Relaxed structures from a DFT study of an O vacancy in a stack of amorphous HfO2 between W(110) electrodes with 6.2 more O per nm²

They can include metastable forms and reference structures, such as a clean host or a free molecule. Learned potentials proposed many of the starting structures, and made any amorphous part.

A periodic cell (Hf52O117W80), relaxed in r2SCAN:
249
Lattice="10.3903 0 0 -0.9665 10.9352 0 -1.0394 0.0606 28.8357" pbc="T T T"
W 7.927 2.568 0.031
W 7.129 10.811 0.04
W 2.863 1.329 0.115
W -0.065 4.778 0.309
W 0.882 8.517 2.147
W 1.598 0.309 2.185
W 9.363 0.982 2.217
W 6.688 1.666 2.23
W 4.041 2.353 2.188
W 6.464 4.386 2.2
W 3.809 5.078 2.194
W 1.164 5.797 2.245
W 8.847 6.489 2.223
W 6.217 7.135 2.163
W 3.566 7.845 2.175
W 8.623 9.182 2.162
W 5.967 9.866 2.155
W 3.312 10.551 2.17
W 1.381 3.035 2.26
W 9.117 3.692 2.27
W 5.476 0.658 4.422
W 2.586 4.074 4.444
W 5.007 6.136 4.422
W 2.35 6.821 4.444
W -0.325 7.494 4.45
W 7.421 8.181 4.434
W 4.754 8.871 4.415
W 2.087 9.555 4.432
W -0.565 10.224 4.443
W 2.818 1.336 4.457
W 0.166 2.015 4.49
W 7.899 2.702 4.47
W 5.239 3.405 4.455
W -0.091 4.756 4.468
W 7.655 5.439 4.459
W 7.178 10.906 4.452
W 3.565 7.851 6.637
W 0.874 8.547 6.648
W 5.975 9.848 6.644
W 9.368 0.975 6.741
W 6.697 1.682 6.653
W 4.014 2.37 6.664
W 1.37 3.049 6.73
W 6.455 4.393 6.695
W 3.813 5.084 6.678
W 1.097 5.774 6.653
W 6.215 7.135 6.668
W 8.611 9.17 6.708
W 3.298 10.561 6.686
W 1.611 0.298 6.766
W 9.113 3.74 6.773
W 8.861 6.446 6.759
W 2.279 6.846 8.608
W 5.526 0.678 8.714
W 5.015 6.104 8.847
W 7.145 10.893 8.845
W 7.956 2.663 8.899
W 5.331 3.287 8.929
W 2.585 4.143 8.858
W -0.22 7.401 8.893
W 4.82 8.742 8.908
W -0.48 10.113 8.912
W 3.049 1.44 9.038
W 0.358 2.068 9.029
W 7.391 8.105 8.952
W 2.123 9.643 8.982
W 7.576 5.42 9.054
W 0.018 4.687 9.204
O 3.315 5.832 10.118
O 5.397 10.36 10.18
O 7.941 9.636 10.265
O 0.633 0.587 10.403
O 3.61 3.167 10.354
O 8.279 4.033 10.423
O 5.764 4.783 10.425
O 8.302 1.312 10.515
O 3.387 8.708 10.512
O 7.866 6.847 10.553
O 3.128 0.168 10.814
O 0.351 3.24 10.76
O 0.074 6.303 10.766
Hf 1.725 7.603 11.383
Hf 6.797 2.841 11.554
Hf 4.064 4.889 11.845
O -0.029 8.631 11.784
Hf 3.868 10.419 11.826
Hf 6.974 10.585 11.907
Hf 0.506 10.579 12.025
O 6.227 0.979 12.104
Hf 9.033 7.187 12.193
Hf -0.083 2.397 12.532
O 5.418 9.227 12.506
O 9.849 0.185 12.56
O 2.543 6.203 12.568
O 2.312 9.207 12.731
O 1.746 1.531 12.915
O 8.277 2.558 12.894
O 5.487 3.637 12.866
O 7.879 8.823 12.902
O 5.115 6.126 13.179
O 2.998 3.861 13.251
O 0.031 6.492 13.549
O 4.195 0.365 13.723
O -0.012 4.015 13.75
O 7.794 6.408 13.696
Hf 6.147 7.818 13.77
O 0.275 9.89 14.14
O 7.727 0.128 14.233
Hf 1.656 5.207 14.163
Hf 3.204 2.082 14.275
O -0.395 1.454 14.594
Hf 8.712 10.193 14.558
Hf 5.428 4.736 14.719
Hf 2.21 9.759 14.739
Hf 8.055 2.17 14.913
O 7.319 4.077 14.921
Hf 9.131 5.503 14.96
O 4.52 8.681 14.959
O 7.156 8.84 15.31
O 4.673 2.951 15.512
O 1.936 3.231 15.53
O 3.474 5.494 15.488
O 2.324 0.73 15.677
O 5.823 6.595 15.805
O 2.17 7.986 15.806
O 0.647 5.577 15.912
Hf 5.56 10.245 15.856
O -1.072 7.55 15.985
O 6.706 1.342 16.21
Hf 0.571 1.848 16.377
O 9.238 3.01 16.37
O 3.5 10.45 16.406
O 8.818 10.866 16.502
Hf 3.93 7.32 16.609
O 8.225 5.525 16.857
Hf 7.454 7.471 16.939
Hf 2.768 4.282 17.232
Hf 0.649 7.367 17.165
O 0.632 9.499 17.369
Hf 5.437 2.385 17.458
O 6.158 9.215 17.464
Hf 2.959 0.058 17.65
O 4.851 4.414 17.686
O 2.57 6.274 17.712
O 0.837 3.38 17.81
O 3.436 2.102 17.932
Hf 9.22 4.208 18.073
O 7.282 3.225 18.172
O 1.058 0.954 18.305
O -0.024 5.811 18.443
O 8.648 8.202 18.536
Hf -1.141 10.19 18.467
O 5.758 0.601 18.625
O 4.044 8.45 18.591
O 6.489 6.751 18.702
O 8.407 0.063 19.037
O 1.214 7.816 19.167
O 2.477 4.308 19.305
Hf 6.127 4.812 19.322
Hf 5.691 9.754 19.421
O 2.264 10.696 19.576
Hf 7.693 1.888 19.73
Hf 1.422 2.585 19.742
O -0.818 2.665 19.705
O 8.129 5.121 19.727
O 5.588 2.788 19.786
Hf 1.268 5.824 19.992
Hf 2.705 8.582 20.139
Hf 8.053 7.123 20.201
Hf 4.636 1.109 20.428
O -0.651 9.921 20.374
O 6.611 8.555 20.829
O 4.16 9.892 20.892
O 6.818 0.616 20.979
O 3.056 2.257 20.973
O 2.809 6.665 21.041
O -0.422 6.783 20.996
O 0.776 4.115 21.143
O 5.851 5.272 21.195
O 0.809 1.468 21.571
O 7.71 2.951 21.616
O 1.753 9.249 21.871
Hf 0.061 10.304 22.103
Hf -0.656 3.001 22.171
O 7.711 6.912 22.427
O 4.823 1.13 22.493
Hf 6.88 1.359 22.93
Hf 6.948 4.887 22.865
O 4.057 8.124 22.853
Hf 6.061 8.153 22.912
Hf 3.422 10.078 22.93
Hf 2.369 2.33 22.979
O 9.084 4.803 23.015
Hf 3.287 6.186 23.022
Hf -0.588 6.756 22.993
O 8.901 1.246 23.111
O -0.905 8.886 23.175
O 2.6 0.289 23.296
O 5.642 10.158 23.347
O 3.009 4.221 23.453
O 1.382 6.731 23.504
O 5.381 6.151 23.561
O 6.263 3.189 23.699
O 0.54 2.651 23.814
O 0.729 0.133 24.999
O 6.13 8.177 24.991
O 3.605 10.268 24.957
O 6.943 1.189 25.141
Hf -0.904 1.353 25.105
O 2.903 2.139 25.096
O 7.233 5.311 25.134
O -0.85 7.014 25.065
O 7.767 10.307 25.112
O 3.326 6.366 25.222
O 1.098 9.003 25.177
Hf -0.998 9.149 25.283
Hf 2.726 0.079 25.445
O 8.691 3.189 25.412
O 0.968 4.971 25.561
Hf 5.746 10.13 25.638
Hf 2.822 4.091 25.691
O 4.833 4.344 25.719
Hf 1.419 7.046 25.718
Hf 6.54 3.173 25.756
Hf 5.465 6.339 25.811
Hf -1.175 5.072 26.151
O -0.596 0.938 27.152
O 0.081 6.633 27.289
O 5.302 2.34 27.432
O 7.349 4.122 27.384
O 4.766 7.659 27.355
O 2.124 8.283 27.447
O -0.645 9.122 27.36
O 4.572 10.443 27.434
O 2.741 0.243 27.454
O 6.982 9.675 27.453
O -0.263 3.799 27.596
W -1.226 7.5 28.743
W 6.488 8.021 28.716
W 3.744 8.838 28.72
W -1.664 10.351 28.686
W 4.474 0.709 28.762
W -0.872 2.064 28.799
W 4.171 3.469 28.814
W 1.595 4.034 28.808
W 6.688 5.444 28.832
W 4.134 6.085 28.791
W 1.482 6.785 28.831
W 1.063 9.53 28.759

A periodic cell (Hf52O117W80), relaxed in r2SCAN:
249
Lattice="10.3903 0 0 -0.9665 10.9352 0 -1.0394 0.0606 28.8357" pbc="T T T"
W 0.129 2.023 0.022
W 7.911 2.564 0.013
W 7.135 10.821 0.024
W -0.075 4.784 0.314
W 0.874 8.511 2.144
W 5.955 9.863 2.149
W 3.287 10.561 2.139
W 1.595 0.304 2.168
W 9.342 0.978 2.222
W 6.666 1.665 2.222
W 4.019 2.346 2.167
W 1.371 3.014 2.235
W 6.451 4.382 2.194
W 3.786 5.071 2.192
W 1.149 5.789 2.25
W 8.83 6.489 2.223
W 6.202 7.131 2.158
W 3.552 7.839 2.163
W 8.608 9.181 2.166
W 9.089 3.695 2.27
W 5.458 0.656 4.414
W 2.8 1.334 4.443
W 5.216 3.396 4.438
W 2.567 4.072 4.441
W 4.991 6.131 4.415
W 2.334 6.817 4.442
W -0.341 7.49 4.449
W 7.405 8.179 4.432
W 4.734 8.871 4.402
W 2.074 9.552 4.426
W -0.578 10.221 4.442
W 7.158 10.903 4.447
W 0.15 2.012 4.483
W 7.88 2.699 4.465
W -0.105 4.75 4.463
W 7.635 5.436 4.457
W 6.68 1.678 6.644
W 3.55 7.848 6.633
W 0.862 8.546 6.646
W 5.959 9.846 6.638
W 9.353 0.974 6.737
W 4 2.367 6.658
W 1.355 3.045 6.728
W 6.44 4.392 6.69
W 3.798 5.077 6.673
W 1.082 5.771 6.652
W 6.198 7.134 6.662
W 8.597 9.168 6.704
W 3.282 10.56 6.679
W 1.599 0.296 6.761
W 9.096 3.738 6.767
W 8.847 6.444 6.753
W 2.264 6.842 8.606
W 5.516 0.674 8.708
W 4.998 6.105 8.842
W 7.134 10.891 8.841
W 7.945 2.664 8.893
W 5.324 3.285 8.927
W 2.575 4.138 8.854
W -0.238 7.392 8.891
W 7.377 8.103 8.948
W 4.805 8.741 8.905
W -0.494 10.108 8.907
W 3.041 1.439 9.033
W 0.352 2.059 9.028
W 2.112 9.638 8.977
W 7.559 5.417 9.052
W -0.009 4.674 9.207
O 3.301 5.83 10.117
O 5.385 10.359 10.179
O 7.929 9.634 10.261
O 0.624 0.577 10.403
O 3.606 3.17 10.355
O 8.291 4.038 10.413
O 5.764 4.796 10.414
O 8.293 1.311 10.513
O 3.376 8.706 10.511
O 7.861 6.85 10.551
O 3.123 0.166 10.813
O 0.351 3.231 10.762
O 0.067 6.299 10.767
Hf 1.72 7.598 11.383
Hf 6.801 2.833 11.549
Hf 4.063 4.888 11.84
O -0.031 8.628 11.79
Hf 3.864 10.417 11.824
Hf 6.972 10.582 11.905
Hf 0.504 10.577 12.022
O 6.226 0.977 12.107
Hf 9.03 7.183 12.191
Hf -0.079 2.395 12.534
O 5.416 9.226 12.507
O 9.847 0.184 12.562
O 2.542 6.199 12.569
O 2.312 9.203 12.734
O 1.75 1.528 12.918
O 8.281 2.558 12.894
O 5.495 3.642 12.858
O 7.878 8.822 12.902
O 5.114 6.128 13.179
O 3.007 3.861 13.256
O 0.03 6.488 13.549
O 4.197 0.363 13.726
O 7.794 6.407 13.698
O -0.007 4.012 13.754
Hf 6.147 7.818 13.771
O 0.277 9.89 14.143
O 7.729 0.128 14.238
Hf 1.659 5.206 14.166
Hf 3.208 2.08 14.277
O -0.392 1.452 14.598
Hf 8.714 10.192 14.56
Hf 5.432 4.736 14.713
Hf 2.211 9.758 14.74
Hf 8.06 2.171 14.914
O 7.323 4.077 14.924
Hf 9.134 5.503 14.959
O 4.525 8.68 14.965
O 7.16 8.839 15.311
O 4.678 2.953 15.516
O 1.941 3.23 15.533
O 3.479 5.491 15.492
O 2.328 0.73 15.681
O 5.828 6.593 15.808
O 2.174 7.984 15.808
O 0.65 5.578 15.914
Hf 5.566 10.246 15.859
O -1.067 7.552 15.985
O 6.713 1.344 16.213
Hf 0.575 1.847 16.38
O 9.243 3.009 16.373
O 3.508 10.451 16.41
O 8.829 10.864 16.506
Hf 3.933 7.316 16.61
O 8.232 5.526 16.86
Hf 7.461 7.473 16.939
Hf 2.777 4.279 17.234
Hf 0.652 7.366 17.167
O 0.643 9.499 17.371
Hf 5.449 2.389 17.46
O 6.176 9.221 17.467
Hf 2.968 0.059 17.65
O 4.859 4.415 17.696
O 2.572 6.27 17.715
O 0.844 3.38 17.812
O 3.45 2.101 17.938
Hf 9.227 4.21 18.074
O 7.292 3.228 18.178
O 1.069 0.956 18.309
O -0.019 5.813 18.451
O 8.666 8.202 18.534
Hf -1.126 10.189 18.469
O 5.779 0.606 18.63
O 4.059 8.441 18.588
O 6.505 6.753 18.707
O 8.425 0.066 19.041
O 1.225 7.817 19.169
O 2.482 4.305 19.309
Hf 6.136 4.815 19.329
Hf 5.713 9.756 19.422
O 2.28 10.691 19.576
Hf 7.707 1.887 19.735
Hf 1.427 2.586 19.743
O -0.801 2.67 19.716
O 8.138 5.119 19.738
O 5.603 2.79 19.798
Hf 1.279 5.827 19.997
Hf 2.721 8.58 20.133
Hf 8.074 7.124 20.198
Hf 4.652 1.109 20.425
O -0.632 9.931 20.381
O 6.635 8.559 20.827
O 4.178 9.893 20.886
O 6.843 0.614 20.988
O 3.063 2.247 20.97
O 2.82 6.666 21.043
O -0.405 6.786 21.005
O 0.794 4.117 21.157
O 5.853 5.27 21.203
O 0.812 1.469 21.599
O 7.737 2.939 21.621
O 1.769 9.238 21.875
Hf 0.08 10.3 22.112
Hf -0.643 3.013 22.176
O 7.726 6.912 22.419
O 4.841 1.135 22.49
O 4.084 8.123 22.84
Hf 6.886 1.369 22.944
Hf 6.957 4.901 22.87
Hf 6.087 8.159 22.91
Hf 3.448 10.072 22.914
Hf 2.399 2.332 22.976
O 9.098 4.804 23.022
Hf 3.297 6.192 23.029
Hf -0.584 6.759 23.004
O 8.913 1.299 23.202
O -0.931 8.905 23.183
O 2.634 0.287 23.278
O 5.681 10.159 23.347
O 3.023 4.224 23.449
O 1.386 6.734 23.504
O 5.397 6.165 23.57
O 6.269 3.21 23.688
O 0.57 2.666 23.839
O 0.769 0.126 24.948
O 3.608 10.207 24.941
O 6.21 8.199 24.988
O 6.773 1.189 25.112
Hf -0.778 1.425 25.119
O 2.924 2.132 25.092
O 7.245 5.317 25.131
O -0.858 7.027 25.066
O 3.328 6.375 25.219
O 1.074 8.997 25.19
O 7.806 10.457 25.239
Hf -1.008 9.167 25.287
Hf 2.757 0.06 25.421
O 8.681 3.172 25.448
O 0.963 4.966 25.568
Hf 5.757 10.154 25.647
Hf 2.819 4.09 25.7
O 4.832 4.359 25.717
Hf 1.412 7.035 25.718
Hf 6.511 3.16 25.751
Hf 5.481 6.353 25.808
Hf -1.206 5.084 26.182
O 0.066 6.629 27.285
O 4.775 7.663 27.343
O 2.778 0.193 27.426
O -0.071 0.999 27.355
O 5.266 2.342 27.433
O 7.315 4.121 27.373
O 2.127 8.251 27.444
O -0.645 9.113 27.361
O 4.572 10.44 27.43
O 6.995 9.675 27.454
O -0.285 3.782 27.611
W -1.236 7.494 28.739
W 6.485 8.027 28.713
W 3.746 8.827 28.715
W 1.07 9.49 28.747
W -1.659 10.305 28.717
W 4.435 0.681 28.756
W 1.72 1.335 28.808
W 4.155 3.455 28.822
W 1.586 4.027 28.794
W 6.679 5.442 28.827
W 4.125 6.073 28.788
W 1.468 6.752 28.825

A periodic cell (Hf52O117W80), relaxed in r2SCAN:
249
Lattice="10.3903 0 0 -0.9665 10.9352 0 -1.0394 0.0606 28.8357" pbc="T T T"
W 7.741 5.341 0.014
W 5.17 6.013 0.032
W 2.5 6.697 0
W -0.661 10.182 0
W 7.139 10.799 0.031
W 2.651 3.996 0.073
W -0.025 4.777 0.311
W 3.305 10.547 2.144
W 1.624 0.293 2.182
W 9.36 0.962 2.214
W 6.693 1.644 2.208
W 4.041 2.332 2.172
W 9.123 3.657 2.248
W 6.472 4.354 2.202
W 3.817 5.069 2.239
W 8.853 6.453 2.24
W 6.229 7.117 2.188
W 3.563 7.826 2.186
W 0.896 8.485 2.178
W 8.63 9.169 2.171
W 5.968 9.841 2.161
W 1.379 2.991 2.255
W 1.166 5.774 2.272
W 5.476 0.638 4.413
W 2.819 1.313 4.448
W 5.239 3.371 4.449
W 5.01 6.108 4.436
W 4.751 8.854 4.415
W 2.092 9.535 4.438
W -0.561 10.202 4.45
W 7.185 10.88 4.443
W 0.167 1.99 4.484
W 7.903 2.676 4.459
W 2.583 4.048 4.454
W -0.089 4.724 4.474
W 7.661 5.408 4.463
W 2.353 6.799 4.463
W -0.327 7.473 4.46
W 7.423 8.15 4.453
W 6.702 1.657 6.646
W 3.568 7.826 6.646
W 5.974 9.827 6.641
W 9.37 0.95 6.738
W 4.018 2.348 6.665
W 1.372 3.022 6.735
W 6.46 4.37 6.695
W 3.818 5.056 6.684
W 1.094 5.751 6.664
W 6.22 7.113 6.669
W 0.879 8.525 6.657
W 8.617 9.146 6.713
W 3.301 10.541 6.686
W 1.617 0.277 6.767
W 9.116 3.713 6.768
W 8.869 6.419 6.77
W 2.279 6.822 8.614
W 5.535 0.658 8.71
W 5.016 6.086 8.844
W 7.154 10.87 8.845
W 7.967 2.64 8.891
W 5.343 3.265 8.928
W 2.586 4.113 8.866
W -0.22 7.37 8.913
W 7.393 8.085 8.95
W 4.83 8.72 8.904
W -0.481 10.082 8.912
W 3.062 1.41 9.041
W 0.368 2.038 9.029
W 7.578 5.394 9.049
W 2.137 9.617 8.972
W -0.004 4.645 9.217
O 3.318 5.799 10.114
O 5.406 10.342 10.168
O 3.634 3.146 10.345
O 7.957 9.614 10.259
O 0.67 0.549 10.388
O 8.322 4.021 10.405
O 5.794 4.787 10.396
O 8.33 1.283 10.495
O 7.92 6.836 10.531
O 3.394 8.683 10.505
O 3.15 0.125 10.803
O 0.376 3.207 10.759
O 0.108 6.267 10.771
Hf 1.754 7.578 11.402
Hf 6.827 2.815 11.554
O -0.003 8.624 11.744
Hf 4.104 4.881 11.847
Hf 3.896 10.389 11.834
Hf 7.012 10.572 11.923
Hf 0.534 10.566 12.045
O 6.254 0.961 12.094
Hf 9.069 7.177 12.199
O 5.453 9.206 12.492
O 9.89 0.172 12.552
Hf -0.04 2.396 12.552
O 2.597 6.197 12.576
O 2.336 9.184 12.734
O 5.526 3.639 12.833
O 1.784 1.521 12.897
O 8.314 2.539 12.873
O 7.914 8.809 12.901
O 3.036 3.847 13.236
O 5.163 6.118 13.165
O 0.084 6.507 13.544
O 4.221 0.349 13.707
O 0.025 4.021 13.742
O 7.842 6.403 13.697
Hf 6.185 7.807 13.781
O 0.305 9.87 14.133
O 7.77 0.111 14.199
Hf 1.714 5.201 14.176
Hf 3.229 2.072 14.277
O -0.365 1.441 14.585
Hf 8.748 10.191 14.588
Hf 5.448 4.746 14.723
Hf 2.248 9.755 14.748
Hf 8.08 2.17 14.898
O 7.341 4.07 14.89
O 4.539 8.691 14.93
Hf 9.174 5.498 14.964
O 7.195 8.841 15.321
O 4.742 2.911 15.44
O 1.979 3.231 15.521
O 3.504 5.492 15.481
O 2.335 0.718 15.658
O 5.854 6.605 15.777
O 2.233 8.018 15.848
Hf 5.576 10.237 15.825
O 0.702 5.579 15.909
O -1.022 7.562 16.025
O 6.744 1.319 16.178
O 9.276 3.039 16.307
Hf 0.594 1.835 16.381
O 3.529 10.482 16.407
O -1.553 10.872 16.522
Hf 4.003 7.363 16.668
O 8.234 5.528 16.814
Hf 7.492 7.476 16.96
Hf 0.705 7.379 17.181
Hf 2.741 4.316 17.258
Hf 5.434 2.357 17.383
O 6.066 9.163 17.432
O 0.619 9.494 17.399
O 4.845 4.377 17.635
Hf 2.949 0.056 17.66
O 2.636 6.308 17.713
O 0.869 3.375 17.777
O 3.463 2.099 17.904
Hf 9.246 4.194 18.034
O 7.245 3.193 18.117
O 1.078 0.958 18.297
O 0.023 5.798 18.398
Hf -1.144 10.182 18.547
O 5.785 0.665 18.649
O 6.413 6.716 18.613
O 8.542 8.22 18.637
O 4.011 8.481 18.643
O 7.399 10.964 19.011
Hf 6.156 4.765 19.227
O 1.18 7.829 19.204
O 2.403 4.333 19.339
Hf 5.653 9.759 19.406
O -0.829 2.591 19.492
O 8.157 5.083 19.576
O 2.269 10.699 19.559
Hf 7.703 1.89 19.719
Hf 1.341 2.613 19.759
O 5.614 2.859 19.902
Hf 1.17 5.85 20.047
Hf 2.664 8.605 20.202
Hf 7.859 7.021 20.27
Hf 4.63 1.148 20.413
O -0.655 10.155 20.457
O 6.512 8.561 20.829
O 2.996 2.2 20.916
O 4.128 9.979 20.888
O 6.853 0.641 21.016
O -0.554 6.778 20.99
O 0.57 4.129 21.088
O 6.175 5.539 21.069
O 2.72 6.69 21.063
O 7.836 2.958 21.63
O 0.791 1.614 21.757
O 1.684 9.304 21.903
Hf 0.01 10.408 22.255
Hf -0.621 3.081 22.412
O 4.799 1.22 22.5
O 7.674 7.002 22.499
O 4.023 8.181 22.735
Hf 6.888 1.416 22.923
Hf 6.942 4.967 22.892
Hf 6.005 8.199 22.911
Hf 3.409 10.131 22.918
Hf 2.517 2.396 22.982
O 3.088 4.271 23.011
Hf -0.649 6.852 22.991
O 9.043 4.894 23.105
Hf 3.225 6.226 23.056
O -0.996 8.913 23.193
O 2.633 0.312 23.304
O 8.923 1.325 23.261
O 5.61 10.215 23.369
O 5.332 6.188 23.503
O 1.295 6.759 23.524
O 6.241 3.246 23.646
O 0.678 2.804 24.038
O 0.607 0.063 24.71
O 6.061 8.233 24.987
O 3.512 10.261 24.963
O 6.847 1.227 25.128
O 2.885 2.104 25.137
O 7.154 5.364 25.095
O 3.319 6.678 25.14
O -1.016 7.057 25.073
Hf -1.015 1.342 25.248
O 0.985 8.976 25.249
Hf -1.089 9.125 25.31
O 7.7 10.367 25.324
O 8.656 3.241 25.397
Hf 1.639 10.979 25.406
O 0.693 5.035 25.466
Hf 5.647 10.156 25.631
Hf 6.392 3.25 25.726
Hf 1.404 7.007 25.688
O 4.803 4.417 25.781
Hf 5.301 6.323 25.754
Hf 1.504 3.298 26.056
Hf -1.363 5.179 26.139
O 0.467 1.662 26.744
O 7.326 4.138 27.349
O 0.044 6.648 27.291
O 2.785 0.164 27.441
O 4.741 7.601 27.414
O -0.671 9.174 27.399
O 4.563 10.408 27.442
O 5.292 2.331 27.462
O 2.107 8.246 27.476
O 6.985 9.609 27.528
O -0.208 3.883 27.565
W -0.798 2.022 28.74
W 6.466 7.972 28.745
W 3.721 8.819 28.734
W 4.469 0.68 28.761
W 1.747 1.341 28.798
W 6.943 2.591 28.82
W 4.195 3.46 28.825
W -1.239 7.439 28.777
W 1.034 9.499 28.766
